Relaxed point defects in InAl3Sb4 (Pmc21)

Each is one defect in a periodic cell, named by the atoms that it adds and removes. Nearby atoms may have rearranged, and its site needn't be the most stable one. Unless it was free, the lattice is the bulk crystal's, which may come from another functional.

Zn in place of one Al atom (Al47In16Sb64Zn, charge -1), relaxed in r2SCAN:
128
Lattice="-8.8243 0 -14.5633 -8.8243 0 14.5633 -8.8243 15.3123 0" pbc="T T T"
Sb -11.032 6.376 -11.886
Sb -13.226 10.078 -11.884
Sb -15.438 14.158 -11.901
Sb -8.825 2.614 -11.728
Al -11.03 1.322 -10.925
Al -13.229 5.161 -10.935
Al -15.435 8.883 -10.942
In -17.646 12.744 -10.91
Sb -11.03 1.157 -8.263
Sb -6.619 1.157 -8.263
Sb -13.233 5.231 -8.242
Sb -8.823 5.234 -8.246
Sb -11.031 8.948 -8.232
Sb -15.442 8.951 -8.237
Sb -17.648 12.704 -8.084
Sb -13.235 12.708 -8.091
In -13.237 2.573 -7.269
In -8.824 2.577 -7.271
Al -15.438 6.44 -7.298
Al -11.028 6.44 -7.296
Al -17.648 10.157 -7.272
Al -13.234 10.16 -7.282
Al -19.853 13.993 -7.276
Al -15.441 13.993 -7.276
Sb -15.44 6.373 -4.599
Sb -11.03 6.369 -4.592
Sb -6.617 6.369 -4.592
Sb -17.649 10.086 -4.588
Sb -13.245 10.086 -4.594
Sb -8.824 10.083 -4.587
Sb -19.843 14.153 -4.619
Sb -15.451 14.151 -4.618
Sb -11.033 14.159 -4.611
Sb -13.236 2.611 -4.442
Sb -8.825 2.607 -4.443
Sb -4.415 2.61 -4.441
Al -11.036 8.882 -3.65
Al -15.443 1.324 -3.634
Al -11.032 1.315 -3.635
Al -6.619 1.314 -3.635
Al -17.648 5.169 -3.639
Al -13.238 5.16 -3.642
Al -8.823 5.156 -3.643
Al -19.856 8.876 -3.625
Al -15.441 8.877 -3.625
In -22.051 12.743 -3.613
In -17.647 12.74 -3.578
In -13.241 12.743 -3.612
Sb -15.444 1.158 -0.975
Sb -11.037 1.154 -0.974
Sb -6.613 1.153 -0.975
Sb -2.205 1.158 -0.974
Sb -13.238 5.225 -0.951
Sb -8.823 5.229 -0.951
Sb -4.406 5.223 -0.951
Sb -17.646 5.238 -0.949
Sb -19.821 8.966 -0.944
Sb -15.473 8.966 -0.945
Sb -11.031 8.953 -0.948
Sb -6.617 8.953 -0.947
Sb -22.052 12.704 -0.788
Sb -17.65 12.658 -0.777
Sb -13.247 12.703 -0.787
Sb -8.825 12.709 -0.794
In -17.648 2.584 0.007
In -13.233 2.574 0.009
In -8.824 2.567 0.008
In -4.416 2.572 0.01
Al -11.032 6.439 -0.021
Al -6.612 6.438 -0.021
Al -19.859 6.47 -0.035
Al -15.434 6.471 -0.034
Al -22.032 10.137 -0.022
Zn -17.648 10.14 -0.004
Al -13.263 10.136 -0.021
Al -8.824 10.156 -0.008
Al -24.259 13.992 0.002
Al -19.821 13.983 -0.009
Al -15.478 13.981 -0.008
Al -11.038 13.991 0.002
Sb -17.649 10.077 2.649
Sb -15.439 6.376 2.679
Sb -11.029 6.369 2.684
Sb -6.618 6.369 2.684
Sb -13.246 10.078 2.681
Sb -8.824 10.085 2.685
Sb -19.839 14.154 2.66
Sb -15.456 14.153 2.661
Sb -11.031 14.157 2.663
Sb -13.235 2.609 2.836
Sb -8.825 2.607 2.838
Sb -4.415 2.61 2.837
Al -15.444 1.322 3.638
Al -11.031 1.312 3.64
Al -6.619 1.312 3.639
Al -17.647 5.167 3.62
Al -13.241 5.16 3.628
Al -8.823 5.156 3.632
Al -19.825 8.891 3.627
Al -15.471 8.892 3.626
Al -11.037 8.883 3.622
In -22.048 12.739 3.641
In -13.245 12.739 3.641
In -17.647 12.696 3.654
Sb -11.03 1.156 6.304
Sb -6.619 1.156 6.303
Sb -13.238 5.23 6.321
Sb -8.822 5.231 6.325
Sb -15.441 8.947 6.331
Sb -11.031 8.95 6.327
Sb -17.648 12.709 6.486
Sb -13.236 12.708 6.473
In -13.236 2.573 7.295
In -8.824 2.573 7.299
Al -15.442 6.439 7.267
Al -11.031 6.438 7.264
Al -17.648 10.159 7.283
Al -13.238 10.161 7.28
Al -19.854 13.993 7.291
Al -15.441 13.993 7.291
Sb -11.031 6.374 9.963
Sb -13.228 10.085 9.968
Sb -15.435 14.159 9.952
Sb -8.825 2.618 10.126
Al -11.03 1.324 10.93
Al -13.232 5.159 10.921
Al -15.436 8.882 10.914
In -17.646 12.744 10.943
